Relaxed structures from a DFT study of these cases:
- bis(cyclopentadienyl)ruthenium adsorbed on a full inhibitor layer of butylphosphonic acid (bound by BuPO3H2 + OH* → PC4H10O3* + H2O; 3.4 per nm²) on amorphous SiO2 with 4.1 OH per nm²
- the reaction [C4H9O3P]H* + RuCp2 → [C4H9O3P]Ru(C5H5)* + CpH (RuCp2 = bis(cyclopentadienyl)ruthenium) at a full inhibitor layer of butylphosphonic acid (bound by BuPO3H2 + OH* → PC4H10O3* + H2O; 3.4 per nm²) on amorphous SiO2 with 4.1 OH per nm²
- the reaction O-H* + RuCp2 → O-Ru(C5H5)* + CpH (RuCp2 = bis(cyclopentadienyl)ruthenium) at a full inhibitor layer of butylphosphonic acid (bound by BuPO3H2 + OH* → PC4H10O3* + H2O; 3.4 per nm²) on amorphous SiO2 with 4.1 OH per nm²
- bis(cyclopentadienyl)ruthenium adsorbed on a full inhibitor layer of butylphosphonic acid (bound by BuPO3H2 + OH* → PC4H10O3* + H2O; 3.4 per nm²), less one molecule per cell, on amorphous SiO2 with 4.1 OH per nm²
- the reaction [C4H9O3P]H* + RuCp2 → [C4H9O3P]Ru(C5H5)* + CpH (RuCp2 = bis(cyclopentadienyl)ruthenium) at a full inhibitor layer of butylphosphonic acid (bound by BuPO3H2 + OH* → PC4H10O3* + H2O; 3.4 per nm²), less one molecule per cell, on amorphous SiO2 with 4.1 OH per nm²
- the reaction O-H* + RuCp2 → O-Ru(C5H5)* + CpH (RuCp2 = bis(cyclopentadienyl)ruthenium) at a full inhibitor layer of butylphosphonic acid (bound by BuPO3H2 + OH* → PC4H10O3* + H2O; 3.4 per nm²), less one molecule per cell, on amorphous SiO2 with 4.1 OH per nm²

They can include metastable forms and reference structures, such as a clean host or a free molecule. Learned potentials proposed many of the starting structures, and made any amorphous part.

A slab (C20H57O70P5Si29), relaxed in r2SCAN+rVV10 with the first 34 atoms held:
181
Lattice="12.0481 0 0 -0.1842 12.0409 0 0 0 30" pbc="T T F"
H 6.495 8.504 6
H 1.397 2.37 6.221
H 5.891 4.253 6.189
H 11.44 11.547 6.236
O 0.269 11.591 6.618
O 0.771 2.226 6.933
O 8.161 3.645 7.092
H 10.633 4.226 7.212
Si 6.606 3.958 7.436
Si 6.571 8.685 7.449
Si 0.771 0.764 7.654
O 7.192 10.182 7.744
H 2.94 4.14 7.884
Si 9.444 3.98 8.027
O 5.941 2.668 8.148
O 7.549 7.546 8.092
O 5.076 8.57 8.086
O 2.237 0.405 8.21
O 6.488 5.182 8.481
O 9.145 0.083 8.704
O 11.695 0.874 8.784
O 9.067 5.368 8.81
O 3.884 10.753 8.875
O 9.703 2.679 8.951
Si 7.654 6.183 8.968
Si 7.948 10.878 9.001
Si 3.326 0.06 9.346
Si 10.2 1.178 9.301
Si 4.285 9.267 9.312
O 8.806 9.659 9.647
O 2.968 8.441 9.835
O 6.863 11.426 10.101
O 5.329 9.28 10.562
O 2.308 11.819 10.685
Si 2.995 4.302 9.329
O 3 5.896 9.467
O 4.472 1.164 9.662
Si 5.351 2.524 9.66
O 4.362 3.747 9.986
O 1.781 3.608 10.149
O 7.308 6.468 10.514
Si 2.853 7.026 10.58
O 6.513 2.664 10.795
O 10.311 1.087 10.901
Si 9.195 9.483 11.216
O 1.411 6.811 11.294
O 11.712 3.257 11.54
O 10.676 10.028 11.469
O 4.138 7.036 11.579
Si 1.277 3.316 11.665
O 9.015 7.972 11.744
Si 7.097 11.48 11.716
O 9.025 3.167 11.784
Si 10.437 2.347 11.927
Si 4.989 8.389 11.919
Si 7.581 2.455 11.994
Si 7.688 7.062 11.959
Si 1.998 0.308 12.124
O 7.884 0.88 12.057
O 8.183 10.371 12.1
O 1.977 1.94 12.206
O 0.303 11.862 12.302
O 6.424 7.936 12.528
O 1.653 4.58 12.641
Si 1.137 6.121 12.738
Si 11.436 10.631 12.758
O 5.88 11.263 12.771
O 4 9.246 12.876
O 8.065 5.876 12.975
O 0.32 9.394 13.229
O 11.642 6.169 13.278
O 2.718 11.606 13.253
O 10.738 1.781 13.389
O 7.026 2.831 13.49
H 5.598 4.363 13.567
O 5.302 5.256 13.815
O 1.879 7.156 13.768
Si 3.344 10.276 13.944
O 10.424 11.229 13.885
Si 1.106 8.497 14.317
Si 5.895 11.352 14.413
Si 10.263 0.68 14.468
Si 8.504 5.573 14.499
O 9.213 4.147 14.641
O 8.706 0.999 14.71
H 4.361 7.45 14.712
Si 7.376 1.902 14.822
Si 11.245 6.528 14.825
O 6.16 0.834 14.891
O 9.63 6.71 14.949
O 2.266 9.476 14.87
O 4.506 10.744 14.949
O 7.098 10.442 15.007
P 5.595 5.556 15.346
O -0.066 7.918 15.293
O 7.177 5.765 15.44
H 9.572 3.965 15.569
C 4.845 7.16 15.647
H 8.826 8.166 15.688
O 11.144 1.01 15.779
O 11.824 5.352 15.772
H 5.644 7.878 15.845
H 0.842 11.163 15.998
O 7.368 2.778 16.172
O 5.097 4.505 16.248
O 8.068 8.5 16.2
P 7.865 10.056 16.347
O 9.117 10.83 16.493
H 3.077 6.34 16.576
H 11.48 10.37 16.706
C 3.813 7.125 16.784
H 3.274 8.079 16.774
C 0.254 11.06 16.916
O 10.167 3.953 17.039
H 5.019 3.081 17.116
H 3.011 11.136 17.136
P 11.73 0.616 17.189
P 11.394 4.779 17.212
H 5.818 9.63 17.487
O 5.358 2.293 17.608
O 0.656 1.627 17.664
P 6.929 2.364 17.67
H 0.601 3.02 17.712
C 6.75 10.149 17.729
H 9.76 0.025 17.781
O 0.593 4.075 17.762
H 10.302 6.789 17.814
H 1.316 9.486 17.91
H 6.536 11.211 17.886
H 7.149 4.688 17.996
O 7.521 1.09 18.108
H -0.001 6.887 18.068
C 1.155 10.563 18.05
C 2.505 11.273 18.098
H 2.533 0.305 18.212
O 10.527 0.497 18.177
H 5.043 6.016 18.16
C 11.169 6.248 18.215
C 4.402 6.902 18.173
H 5.042 7.751 18.439
C 7.379 3.816 18.616
H 8.465 3.784 18.734
H 7.599 8.479 18.814
H 2.723 5.82 19.007
C 7.438 9.553 18.968
H 0.64 10.67 19.012
H 3.619 9.696 19.089
H 8.431 10.004 19.073
C 3.314 6.715 19.222
H 2.631 7.57 19.243
C 3.393 10.758 19.217
H 4.337 11.303 19.245
C 10.969 5.952 19.701
H 5.572 3.844 19.797
H 10.142 5.246 19.828
C 6.653 3.901 19.958
H 11.863 5.458 20.091
H 6.697 6.046 20.082
H 9.779 7.696 20.101
H 3.737 6.608 20.223
H 5.676 9.309 20.184
H 2.912 10.877 20.192
H 11.5 7.938 20.325
C 6.666 9.769 20.263
H 6.501 10.841 20.406
C 10.686 7.223 20.494
H 6.919 3.038 20.577
C 6.98 5.189 20.706
H 8.064 5.26 20.847
H 7.58 8.114 21.326
C 7.408 9.186 21.457
H 8.384 9.661 21.584
H 5.194 5.211 21.932
C 10.529 6.963 21.985
C 6.278 5.273 22.054
H 9.704 6.274 22.181
H 11.435 6.518 22.402
H 6.848 9.323 22.384
H 10.327 7.885 22.531
H 6.504 6.208 22.57
H 6.582 4.45 22.704

A slab (C20H57O70P5Si29), relaxed in r2SCAN+rVV10 with the first 34 atoms held:
181
Lattice="12.0481 0 0 -0.1842 12.0409 0 0 0 30" pbc="T T F"
H 6.495 8.504 6
H 1.397 2.37 6.221
H 5.891 4.253 6.189
H 11.44 11.547 6.236
O 0.269 11.591 6.618
O 0.771 2.226 6.933
O 8.161 3.645 7.092
H 10.633 4.226 7.212
Si 6.606 3.958 7.436
Si 6.571 8.685 7.449
Si 0.771 0.764 7.654
O 7.192 10.182 7.744
H 2.94 4.14 7.884
Si 9.444 3.98 8.027
O 5.941 2.668 8.148
O 7.549 7.546 8.092
O 5.076 8.57 8.086
O 2.237 0.405 8.21
O 6.488 5.182 8.481
O 9.145 0.083 8.704
O 11.695 0.874 8.784
O 9.067 5.368 8.81
O 3.884 10.753 8.875
O 9.703 2.679 8.951
Si 7.654 6.183 8.968
Si 7.948 10.878 9.001
Si 3.326 0.06 9.346
Si 10.2 1.178 9.301
Si 4.285 9.267 9.312
O 8.806 9.659 9.647
O 2.968 8.441 9.835
O 6.863 11.426 10.101
O 5.329 9.28 10.562
O 2.308 11.819 10.685
Si 2.997 4.303 9.331
O 2.992 5.896 9.478
O 4.471 1.165 9.662
Si 5.352 2.523 9.661
O 4.367 3.749 9.986
O 1.786 3.606 10.153
O 7.306 6.467 10.514
Si 2.846 7.03 10.588
O 6.515 2.655 10.8
O 10.314 1.087 10.901
Si 9.196 9.482 11.215
O 1.406 6.818 11.309
O 11.715 3.261 11.539
O 10.676 10.028 11.465
O 4.132 7.039 11.586
Si 1.28 3.319 11.669
O 9.016 7.972 11.741
Si 7.099 11.477 11.713
O 9.03 3.161 11.789
Si 10.445 2.345 11.928
Si 4.986 8.392 11.921
Si 7.587 2.447 11.996
Si 7.686 7.065 11.958
Si 1.999 0.31 12.124
O 7.893 0.872 12.066
O 8.182 10.367 12.099
O 1.976 1.941 12.209
O 0.305 11.86 12.304
O 6.421 7.937 12.529
O 1.65 4.584 12.647
O 5.869 11.262 12.749
Si 1.132 6.124 12.754
Si 11.438 10.627 12.754
O 3.992 9.248 12.876
O 8.072 5.884 12.977
O 0.322 9.389 13.22
O 11.641 6.163 13.309
O 2.722 11.615 13.254
O 10.757 1.778 13.388
O 7.038 2.82 13.495
H 5.672 4.312 13.548
O 5.337 5.199 13.771
O 1.875 7.161 13.782
Si 3.342 10.282 13.945
O 10.422 11.218 13.884
Si 1.103 8.506 14.323
Si 5.906 11.336 14.39
Si 10.289 0.675 14.467
Si 8.501 5.59 14.505
H 4.23 7.324 14.644
O 8.741 1.011 14.738
O 9.213 4.164 14.653
Si 7.396 1.894 14.829
Si 11.233 6.544 14.849
O 6.194 0.809 14.887
O 2.256 9.496 14.877
O 7.126 10.412 14.941
O 4.516 10.742 14.941
O 9.615 6.735 14.967
P 5.587 5.534 15.302
O -0.072 7.937 15.298
O 7.164 5.765 15.435
C 4.815 7.134 15.546
H 9.531 4.013 15.6
H 5.604 7.888 15.601
O 11.205 0.953 15.768
O 11.799 5.382 15.829
H 8.725 8.166 15.841
O 7.362 2.773 16.177
O 5.076 4.498 16.214
O 7.959 8.512 16.332
P 7.76 10.079 16.371
O 9.005 10.839 16.608
H 0.971 11.104 16.573
H 3.115 6.415 16.659
C 3.897 7.174 16.774
H 3.396 8.149 16.78
H 11.386 10.441 16.754
H 4.988 3.069 17.054
O 10.021 4.144 17.106
H 5.608 9.647 17.224
C 0.097 11.068 17.232
P 11.639 0.678 17.263
P 11.29 4.902 17.282
O 5.31 2.271 17.543
H 6.132 11.321 17.496
H 10.622 7.163 17.551
C 6.444 10.274 17.55
O 0.564 1.698 17.722
P 6.879 2.336 17.655
H 9.586 0.215 17.78
H 0.449 3.105 17.821
O 0.421 4.153 17.918
H 7.146 4.651 18.045
O 10.351 0.714 18.144
O 7.452 1.051 18.085
H 5.098 5.999 18.119
C 4.596 6.969 18.114
C 11.133 6.439 18.196
H 5.375 7.727 18.242
H 0.101 6.82 18.348
H 0.605 9.426 18.511
H 2.598 10.869 18.545
C 0.479 10.51 18.607
C 7.302 3.757 18.656
H 8.375 3.688 18.854
C 6.856 9.951 18.986
H 7.188 8.908 19.058
H 1.858 0.162 19.195
H 2.889 6.211 19.211
H 3.042 7.971 19.247
C 1.75 11.114 19.197
H 9.358 5.998 19.321
C 3.606 7.034 19.269
H 7.706 10.581 19.265
H 11.69 10.655 19.3
C 10.378 6.342 19.518
H 9.945 8.446 19.531
H 4.814 9.66 19.596
H 5.418 3.876 19.704
C 6.485 3.83 19.946
C 5.702 10.198 19.95
H 5.449 11.263 19.921
H 10.843 5.592 20.167
H 6.737 5.948 20.185
H 4.11 6.975 20.236
C 10.34 7.694 20.225
H 6.629 2.915 20.531
H 11.366 8.005 20.455
H 2.101 9.525 20.643
C 2.014 10.615 20.61
C 6.865 5.041 20.79
H 7.931 4.987 21.037
H 2.936 11.034 21.015
H 8.462 7.443 21.276
H 1.197 10.899 21.279
H 6.239 8.692 21.412
C 6.027 9.764 21.37
C 9.505 7.681 21.496
H 6.908 10.289 21.749
H 4.978 5.211 21.843
H 9.525 8.652 21.994
C 6.045 5.152 22.067
H 5.198 9.965 22.051
H 9.872 6.934 22.203
H 6.317 6.039 22.642
H 6.199 4.28 22.706

A slab (C30H67O70P5RuSi29), relaxed in r2SCAN+rVV10 with the first 34 atoms held:
202
Lattice="12.0481 0 0 -0.1842 12.0409 0 0 0 30" pbc="T T F"
H 6.495 8.504 6
H 1.397 2.37 6.221
H 5.891 4.253 6.189
H 11.44 11.547 6.236
O 0.269 11.591 6.618
O 0.771 2.226 6.933
O 8.161 3.645 7.092
H 10.633 4.226 7.212
Si 6.606 3.958 7.436
Si 6.571 8.685 7.449
Si 0.771 0.764 7.654
O 7.192 10.182 7.744
H 2.94 4.14 7.884
Si 9.444 3.98 8.027
O 5.941 2.668 8.148
O 7.549 7.546 8.092
O 5.076 8.57 8.086
O 2.237 0.405 8.21
O 6.488 5.182 8.481
O 9.145 0.083 8.704
O 11.695 0.874 8.784
O 9.067 5.368 8.81
O 3.884 10.753 8.875
O 9.703 2.679 8.951
Si 7.654 6.183 8.968
Si 7.948 10.878 9.001
Si 3.326 0.06 9.346
Si 10.2 1.178 9.301
Si 4.285 9.267 9.312
O 8.806 9.659 9.647
O 2.968 8.441 9.835
O 6.863 11.426 10.101
O 5.329 9.28 10.562
O 2.308 11.819 10.685
Si 3.002 4.306 9.331
O 2.996 5.899 9.479
O 4.47 1.165 9.662
Si 5.352 2.522 9.66
O 4.371 3.751 9.985
O 1.791 3.607 10.149
O 7.304 6.465 10.513
Si 2.836 7.031 10.59
O 6.519 2.647 10.794
O 10.312 1.091 10.902
Si 9.183 9.48 11.221
O 1.391 6.811 11.3
O 11.718 3.262 11.522
O 10.658 10.035 11.482
O 4.117 7.044 11.596
Si 1.282 3.322 11.663
O 9.008 7.967 11.743
Si 7.097 11.488 11.712
O 9.031 3.172 11.78
Si 10.446 2.356 11.921
Si 4.984 8.391 11.92
Si 7.594 2.451 11.987
Si 7.68 7.057 11.96
Si 1.991 0.315 12.118
O 7.909 0.876 12.067
O 8.16 10.36 12.102
O 1.981 1.947 12.206
O 0.287 11.888 12.275
O 6.416 7.931 12.528
O 1.642 4.585 12.644
Si 1.109 6.12 12.749
O 5.857 11.307 12.746
Si 11.434 10.653 12.752
O 4.012 9.266 12.874
O 8.042 5.871 12.98
O 0.347 9.435 13.211
O 11.625 6.155 13.317
O 2.691 11.607 13.257
O 10.755 1.812 13.392
O 7.041 2.828 13.483
H 5.715 4.271 13.616
O 5.309 5.129 13.835
O 1.861 7.163 13.762
Si 3.34 10.283 13.941
O 10.435 11.261 13.889
Si 1.1 8.512 14.303
Si 5.891 11.369 14.384
Si 10.295 0.715 14.478
Si 8.483 5.602 14.513
O 9.215 4.186 14.676
H 4.064 7.208 14.692
O 8.744 1.04 14.761
Si 7.402 1.928 14.832
O 6.209 0.831 14.908
Si 11.204 6.561 14.855
O 9.579 6.778 14.934
O 2.283 9.46 14.868
O 7.095 10.408 14.919
O 4.499 10.782 14.94
P 5.568 5.543 15.344
H 5.583 7.91 15.264
O -0.093 7.966 15.261
O 7.148 5.768 15.451
C 4.816 7.162 15.483
H 9.501 4.092 15.647
O 11.183 1.011 15.798
O 11.74 5.433 15.877
H 8.597 8.084 15.873
O 7.329 2.862 16.144
H 11.847 10.466 16.114
H 1.308 11.398 16.081
O 5.045 4.577 16.329
O 7.831 8.482 16.331
P 7.752 10.055 16.324
O 9.087 10.686 16.451
C 0.48 11.076 16.717
C 4.157 7.42 16.845
H 3.762 8.442 16.826
H 3.294 6.754 16.957
H 4.979 3.028 17.116
P 11.782 0.494 17.168
O 9.841 4.422 17.162
P 11.169 5.088 17.367
H 10.393 7.361 17.388
H 5.661 9.844 17.403
H 6.273 11.507 17.371
H 9.738 11.548 17.542
O 5.363 2.24 17.57
P 6.93 2.428 17.644
H 1.255 9.278 17.609
C 6.547 10.465 17.566
O 0.574 1.531 17.812
H 6.035 7.748 17.862
C 0.975 10.286 17.931
H 2.434 2.855 18.027
O 10.591 0.052 18.065
O 7.63 1.202 18.06
O 0.207 4.353 18.086
C 10.993 6.752 18.073
H -0.053 7.194 18.088
C 5.078 7.255 18.051
H 5.307 6.196 18.18
H 3.088 10.659 18.179
H 6.691 4.693 18.252
H 8.302 4.078 18.595
H 0.135 10.158 18.62
H 2.075 12.026 18.566
C 7.238 3.847 18.675
C 2.147 10.941 18.666
H 3.817 4.806 18.869
C 2.413 3.2 19.049
C 7.067 10.374 19.004
H 8.04 10.871 19.064
H 2.18 5.356 19.177
H 4.205 8.862 19.203
H 9.713 8.86 19.206
C 4.445 7.804 19.319
H 7.215 9.326 19.289
H 9.557 1.842 19.394
C 2.9 4.569 19.43
H 9.366 6.357 19.419
C 10.359 6.821 19.456
H 6.145 0.045 19.633
Ru 0.264 2.784 19.597
H 3.513 7.283 19.551
C 10.219 8.252 19.966
H 5.146 10.563 19.957
C 6.118 11.062 19.98
C 10.293 2.179 20.109
H 5.771 3.206 20.141
C 6.807 3.562 20.117
H 10.01 4.373 20.129
H 11.216 8.687 20.092
C 2.169 10.564 20.141
H 2.505 1.301 20.174
C 2.449 2.381 20.177
H 10.959 6.247 20.168
H 5.107 7.706 20.182
H 2.175 9.479 20.279
H 7.426 2.756 20.525
C 10.529 3.515 20.522
H 6.235 5.564 20.64
H 1.279 10.953 20.643
H 11.364 0.287 20.683
H 3.044 10.969 20.654
C 11.264 1.357 20.786
C 3.168 4.451 20.898
H 7.931 5.216 20.921
C 6.923 4.793 21.007
H 8.443 7.923 21.163
C 2.916 3.197 21.309
C 9.455 8.32 21.28
C 6.659 11.076 21.402
H 7.627 11.583 21.44
C 11.615 3.561 21.46
H 3.49 5.273 21.523
C -0.007 2.201 21.634
H 9.37 9.345 21.646
H 6.797 10.063 21.789
H -0.055 4.427 21.981
H 9.952 7.727 22.053
H 5.982 11.603 22.077
H 0.79 1.87 22.28
H 3.03 2.828 22.321
C 6.626 4.477 22.466
H 5.631 4.039 22.569
H 7.349 3.758 22.858
H 6.67 5.371 23.091

A slab (C25H61O70P5RuSi29), relaxed in r2SCAN+rVV10 with the first 34 atoms held:
191
Lattice="12.0481 0 0 -0.1842 12.0409 0 0 0 30" pbc="T T F"
H 6.495 8.504 6
H 1.397 2.37 6.221
H 5.891 4.253 6.189
H 11.44 11.547 6.236
O 0.269 11.591 6.618
O 0.771 2.226 6.933
O 8.161 3.645 7.092
H 10.633 4.226 7.212
Si 6.606 3.958 7.436
Si 6.571 8.685 7.449
Si 0.771 0.764 7.654
O 7.192 10.182 7.744
H 2.94 4.14 7.884
Si 9.444 3.98 8.027
O 5.941 2.668 8.148
O 7.549 7.546 8.092
O 5.076 8.57 8.086
O 2.237 0.405 8.21
O 6.488 5.182 8.481
O 9.145 0.083 8.704
O 11.695 0.874 8.784
O 9.067 5.368 8.81
O 3.884 10.753 8.875
O 9.703 2.679 8.951
Si 7.654 6.183 8.968
Si 7.948 10.878 9.001
Si 3.326 0.06 9.346
Si 10.2 1.178 9.301
Si 4.285 9.267 9.312
O 8.806 9.659 9.647
O 2.968 8.441 9.835
O 6.863 11.426 10.101
O 5.329 9.28 10.562
O 2.308 11.819 10.685
Si 3 4.308 9.332
O 2.999 5.902 9.481
O 4.472 1.165 9.662
Si 5.354 2.522 9.666
O 4.369 3.75 9.985
O 1.785 3.622 10.155
O 7.312 6.459 10.517
Si 2.84 7.033 10.593
O 6.506 2.648 10.823
O 10.311 1.09 10.9
Si 9.192 9.477 11.213
O 1.398 6.818 11.309
O 10.676 10.026 11.431
O 11.712 3.265 11.532
O 4.122 7.046 11.597
Si 1.276 3.333 11.67
O 9.016 7.967 11.745
Si 7.104 11.483 11.711
O 9.026 3.173 11.784
Si 10.44 2.354 11.919
Si 4.99 8.392 11.922
Si 7.592 2.447 12.012
Si 7.693 7.049 11.964
Si 1.996 0.327 12.116
O 7.909 0.873 12.073
O 8.175 10.361 12.097
O 1.981 1.958 12.203
O 0.293 11.895 12.277
O 6.423 7.921 12.529
O 1.631 4.595 12.655
Si 11.444 10.639 12.707
O 5.866 11.294 12.745
Si 1.111 6.136 12.76
O 4.008 9.265 12.874
O 8.087 5.858 12.977
O 0.37 9.425 13.147
O 2.716 11.632 13.247
O 11.623 6.184 13.32
O 10.731 1.791 13.384
O 7.08 2.818 13.527
H 5.667 4.299 13.524
O 5.339 5.191 13.73
O 1.86 7.179 13.777
O 10.406 11.212 13.823
Si 3.342 10.3 13.933
Si 1.1 8.543 14.285
Si 10.291 0.657 14.439
Si 5.902 11.354 14.385
Si 8.5 5.609 14.521
H 4.198 7.297 14.573
O 8.753 0.988 14.776
O 9.248 4.207 14.759
O 6.207 0.815 14.916
Si 7.417 1.891 14.869
Si 11.211 6.615 14.853
O 9.582 6.792 14.944
O 2.254 9.517 14.859
O 7.119 10.41 14.913
O 4.51 10.766 14.936
O -0.112 8.035 15.24
P 5.563 5.533 15.264
O 7.139 5.781 15.414
C 4.756 7.117 15.494
H 5.527 7.886 15.579
O 11.249 0.874 15.711
H 9.588 4.07 15.686
H 8.593 8.071 15.844
O 11.78 5.507 15.878
O 7.394 2.768 16.218
O 5.064 4.482 16.165
O 7.816 8.451 16.298
P 7.746 10.025 16.326
O 9.077 10.649 16.503
H 1.522 11.743 16.491
H 3.04 6.356 16.568
H 0.183 10.589 16.582
C 3.793 7.142 16.69
H 3.262 8.099 16.66
H 4.988 3.096 17.068
C 0.687 11.405 17.113
P 11.72 0.69 17.203
H 5.586 9.845 17.215
H 10.158 7.289 17.349
O 10.232 4.2 17.355
P 11.369 5.2 17.419
C 6.492 10.375 17.53
H 6.297 11.452 17.477
H 9.713 11.611 17.527
O 5.326 2.327 17.592
O 0.236 1.962 17.717
P 6.892 2.437 17.723
H 11.805 7.448 17.945
O 10.501 0.197 18.032
H 6.979 4.783 17.961
C 10.896 6.838 18.019
H 4.953 6.018 18.103
C 4.457 6.99 18.053
O 0.516 4.715 18.186
H 5.239 7.75 18.167
O 7.479 1.205 18.27
H 1.661 9.958 18.364
C 1.174 10.933 18.487
C 7.264 3.949 18.609
H 3.072 11.941 18.603
H 8.35 3.992 18.728
H 7.128 8.954 19.04
C 6.865 10.016 18.968
H 2.683 6.318 19.1
H 0.305 10.754 19.13
H 1.91 0.866 19.158
C 3.443 7.099 19.185
H 2.932 8.067 19.16
H 9.632 8.892 19.209
C 2.139 11.895 19.175
Ru 11.441 3.149 19.291
H 7.745 10.594 19.268
C 10.354 6.877 19.442
H 9.385 6.369 19.469
H 4.805 9.82 19.531
H 5.452 3.854 19.781
H 5.495 11.403 19.847
C 6.521 4.027 19.946
C 10.201 8.309 19.943
C 5.702 10.329 19.902
H 6.37 6.172 19.976
H 11.193 8.772 19.994
H 11.02 6.32 20.108
H 9.094 1.825 20.185
H 3.923 7.007 20.161
H 11.438 0.567 20.45
C 10.006 2.271 20.558
H 6.864 3.222 20.606
C 6.697 5.37 20.647
C 2.42 11.474 20.611
C 11.256 1.602 20.697
H 2.791 10.446 20.66
H 7.759 5.555 20.838
C 10.208 3.653 20.925
H 9.454 4.425 20.935
H 3.352 0.078 21.077
C 0.2 2.557 21.117
H 1.511 11.522 21.217
H 1.244 2.354 21.307
C 11.583 3.827 21.266
H 8.515 7.965 21.259
C 9.524 8.382 21.304
C 5.969 9.912 21.339
H 6.14 8.834 21.407
H 0.006 4.754 21.56
H 9.441 9.411 21.658
H 6.855 10.413 21.736
H 4.859 5.281 21.792
C 5.927 5.44 21.958
H 5.126 10.157 21.987
H 10.084 7.814 22.051
H 6.051 6.408 22.447
H 6.271 4.67 22.653

A slab (C26H58O68P4RuSi29), relaxed in r2SCAN+rVV10 with the first 34 atoms held:
186
Lattice="12.0481 0 0 -0.1842 12.0409 0 0 0 30" pbc="T T F"
H 6.495 8.504 6
H 1.397 2.37 6.221
H 5.891 4.253 6.189
H 11.44 11.547 6.236
O 0.269 11.591 6.618
O 0.771 2.226 6.933
O 8.161 3.645 7.092
H 10.633 4.226 7.212
Si 6.606 3.958 7.436
Si 6.571 8.685 7.449
Si 0.771 0.764 7.654
O 7.192 10.182 7.744
H 2.94 4.14 7.884
Si 9.444 3.98 8.027
O 5.941 2.668 8.148
O 7.549 7.546 8.092
O 5.076 8.57 8.086
O 2.237 0.405 8.21
O 6.488 5.182 8.481
O 9.145 0.083 8.704
O 11.695 0.874 8.784
O 9.067 5.368 8.81
O 3.884 10.753 8.875
O 9.703 2.679 8.951
Si 7.654 6.183 8.968
Si 7.948 10.878 9.001
Si 3.326 0.06 9.346
Si 10.2 1.178 9.301
Si 4.285 9.267 9.312
O 8.806 9.659 9.647
O 2.968 8.441 9.835
O 6.863 11.426 10.101
O 5.329 9.28 10.562
O 2.308 11.819 10.685
Si 3 4.299 9.33
O 2.999 5.894 9.464
O 4.471 1.165 9.662
Si 5.352 2.523 9.657
O 4.369 3.749 9.986
O 1.793 3.595 10.151
O 7.328 6.451 10.525
Si 2.858 7.024 10.578
O 6.532 2.66 10.773
O 10.333 1.101 10.905
Si 9.192 9.483 11.217
O 1.422 6.804 11.301
O 10.68 10.014 11.469
O 11.729 3.281 11.556
O 4.147 7.029 11.573
Si 1.298 3.316 11.673
O 9.013 7.977 11.747
Si 7.087 11.492 11.707
O 9.039 3.171 11.793
Si 10.458 2.364 11.927
Si 4.987 8.389 11.921
O 7.904 0.884 12.046
Si 7.59 2.46 11.978
Si 7.691 7.061 11.971
Si 2.005 0.291 12.135
O 8.18 10.381 12.104
O 1.962 1.923 12.212
O 0.317 11.819 12.346
O 6.425 7.938 12.521
O 1.705 4.576 12.64
O 5.845 11.298 12.721
Si 1.186 6.118 12.755
Si 11.427 10.595 12.774
O 3.996 9.24 12.876
O 8.061 5.91 13.03
O 11.71 6.148 13.329
O 0.263 9.352 13.304
O 2.743 11.606 13.255
O 10.776 1.792 13.397
O 7.015 2.835 13.464
O 1.939 7.173 13.757
H 5.699 4.409 13.89
O 10.356 11.212 13.854
Si 3.365 10.277 13.956
O 5.302 5.258 14.146
Si 10.251 0.683 14.426
Si 1.14 8.48 14.352
Si 5.928 11.314 14.38
Si 8.57 5.626 14.542
H 7.982 10.399 14.545
O 9.205 4.15 14.646
O 8.695 0.997 14.689
Si 7.349 1.892 14.78
O 6.16 0.81 14.854
Si 11.317 6.488 14.887
O 2.27 9.501 14.884
O 7.101 10.355 14.927
O 4.542 10.724 14.948
O 9.722 6.705 14.978
H 4.23 7.415 14.991
H 5.844 8.102 15.184
O 0.045 7.85 15.376
H 9.5 4.015 15.593
P 5.722 5.763 15.595
O 7.308 5.831 15.557
C 5.107 7.44 15.647
O 11.054 0.833 15.823
O 11.906 5.274 15.796
O 7.32 2.804 16.117
H 11.582 10.344 16.397
O 5.222 4.922 16.703
H 3.993 8.767 16.885
C 4.694 7.942 17.04
O 9.984 4.345 17.147
H 5.03 3.379 17.177
P 11.45 4.598 17.173
P 10.817 0.255 17.298
O 0.294 3.334 17.254
H 6.315 9.294 17.449
C 11.69 10.856 17.359
H 0.663 11.246 17.414
O 9.194 11.73 17.368
O 5.252 2.452 17.486
H 4.138 7.149 17.545
H 8.56 0.273 17.593
P 6.81 2.352 17.577
H 7.49 7.093 17.564
H 11.871 2.52 17.668
H 2.037 5.634 17.792
H 4.422 11.717 17.761
O 7.266 0.97 17.877
C 5.816 8.453 17.942
H 7.772 4.442 18.098
H 11.745 6.753 18.118
O 11.16 1.339 18.257
H 10.41 9.431 18.337
C -0.036 5.74 18.44
C 6.853 7.426 18.383
H 0.077 9.067 18.441
C 11.395 9.882 18.503
H 2.231 10.31 18.504
H 2.823 2.596 18.645
C 7.408 3.609 18.703
C 1.464 5.607 18.726
C 4.231 11.294 18.735
H 6.378 6.543 18.817
H 5.337 8.868 18.831
H 9.32 2.681 19.051
H 7.508 7.86 19.143
C 3.069 10.564 19.135
H 1.641 4.618 19.157
H 2.032 7.642 19.175
H 6.54 3.972 19.262
H 11.435 5.534 19.346
H 4.058 6.05 19.378
C 8.509 3.114 19.639
C 2.77 2.285 19.676
C 2 6.669 19.679
H 0.732 1.37 19.817
H 9.316 5.084 19.834
C 11.451 10.497 19.897
C 5.111 11.364 19.858
H 6.075 11.846 19.86
H 0.371 10.989 20.04
H 10.693 11.282 19.983
C 3.385 6.301 20.201
Ru 3.433 0.329 20.347
C 1.666 1.622 20.297
H 8.124 2.313 20.278
H 4.761 2.902 20.499
C 9.063 4.247 20.493
H 1.311 6.781 20.524
C 3.225 10.189 20.506
H 11.076 3.449 20.625
C 3.798 2.44 20.658
H 3.327 5.425 20.85
H 3.835 7.121 20.764
H -0.051 8.671 20.927
H 10.26 8.966 20.872
C 11.233 9.451 20.98
C 4.491 10.683 20.952
H 2.518 9.624 21.095
H 8.284 4.619 21.169
C 10.287 3.815 21.289
C 2.014 1.361 21.657
C 3.331 1.868 21.882
H 10.697 4.634 21.883
H 4.905 10.562 21.941
H 10.043 2.998 21.973
H 11.278 9.893 21.977
H 1.388 0.875 22.389
H 3.877 1.828 22.813
